Relaxed surfaces of O8Na2Sr7 (P-3m1)

Miller indices refer to the conventional cell with roughly a = 3.7 Å, c = 48.0 Å. A slab's termination, or an adsorbate's site, needn't be the most stable one. Unless it was free, the lattice is the bulk crystal's, which may come from another functional.

A (0001) slab (4 Na, 16 O and 14 Sr atoms), relaxed in r2SCAN+rVV10 with the first 26 atoms held:
34
Lattice="3.6577 0 0 -1.8288 3.1677 0 0 0 61.7894" pbc="T T F"
O 0 2.112 11.878
Sr 1.829 1.056 13.347
O 0 0 14.823
Sr 0 2.112 16.3
O 1.829 1.056 17.778
Sr 0 0 19.255
O 0 2.112 20.732
Sr 1.829 1.056 22.21
O 0 0 23.687
Sr 0 2.112 25.164
O 1.829 1.056 26.641
Sr 0 0 28.119
O 0 2.112 29.596
Sr 1.829 1.056 31.073
O 0 0 32.55
Sr 0 2.112 34.027
O 1.829 1.056 35.504
Sr 0 0 36.982
O 0 2.112 38.459
Sr 1.829 1.056 39.936
O 0 0 41.413
Sr 0 2.112 42.891
O 1.829 1.056 44.368
Sr 0 0 45.845
O 0 2.112 47.323
Sr 1.829 1.056 48.8
Na 1.829 1.056 7.665
O 0 0 8.555
Na 0 2.112 9.397
Na 0 0 11.01
O 0 0 50.282
Sr 0 2.112 51.763
O 1.829 1.056 53.226
Na 0 0 54.125

A (0001) slab (8 Na, 32 O and 28 Sr atoms), relaxed in r2SCAN+rVV10 with the first 35 atoms held:
68
Lattice="3.6577 0 0 -1.8288 3.1677 0 0 0 109.7777" pbc="T T F"
Sr 1.829 1.056 31.073
O 0 0 32.55
Sr 0 2.112 34.027
O 1.829 1.056 35.504
Sr 0 0 36.982
O 0 2.112 38.459
Sr 1.829 1.056 39.936
O 0 0 41.413
Sr 0 2.112 42.891
O 1.829 1.056 44.368
Sr 0 0 45.845
O 0 2.112 47.323
Sr 1.829 1.056 48.8
O 0 0 50.277
Sr 0 2.112 51.754
O 1.829 1.056 53.222
Na 0 0 54.089
Na 1.829 1.056 55.688
O 0 0 56.544
Na 0 2.112 57.4
Na 0 0 58.999
O 0 2.112 59.867
Sr 1.829 1.056 61.335
O 0 0 62.811
Sr 0 2.112 64.289
O 1.829 1.056 65.766
Sr 0 0 67.243
O 0 2.112 68.721
Sr 1.829 1.056 70.198
O 0 0 71.675
Sr 0 2.112 73.152
O 1.829 1.056 74.63
Sr 0 0 76.107
O 0 2.112 77.584
Sr 1.829 1.056 79.061
Na 1.829 1.056 7.665
O 0 0 8.554
Na 0 2.112 9.396
Na 0 0 11.007
O 0 2.112 11.874
Sr 1.829 1.056 13.342
O 0 0 14.819
Sr 0 2.112 16.296
O 1.829 1.056 17.774
Sr 0 0 19.251
O 0 2.112 20.729
Sr 1.829 1.056 22.207
O 0 0 23.684
Sr 0 2.112 25.162
O 1.829 1.056 26.64
Sr 0 0 28.117
O 0 2.112 29.595
O 0 0 80.539
Sr 0 2.112 82.017
O 1.829 1.056 83.494
Sr 0 0 84.972
O 0 2.112 86.45
Sr 1.829 1.056 87.928
O 0 0 89.405
Sr 0 2.112 90.883
O 1.829 1.056 92.36
Sr 0 0 93.838
O 0 2.112 95.316
Sr 1.829 1.056 96.794
O 0 0 98.271
Sr 0 2.112 99.751
O 1.829 1.056 101.211
Na 0 0 102.11
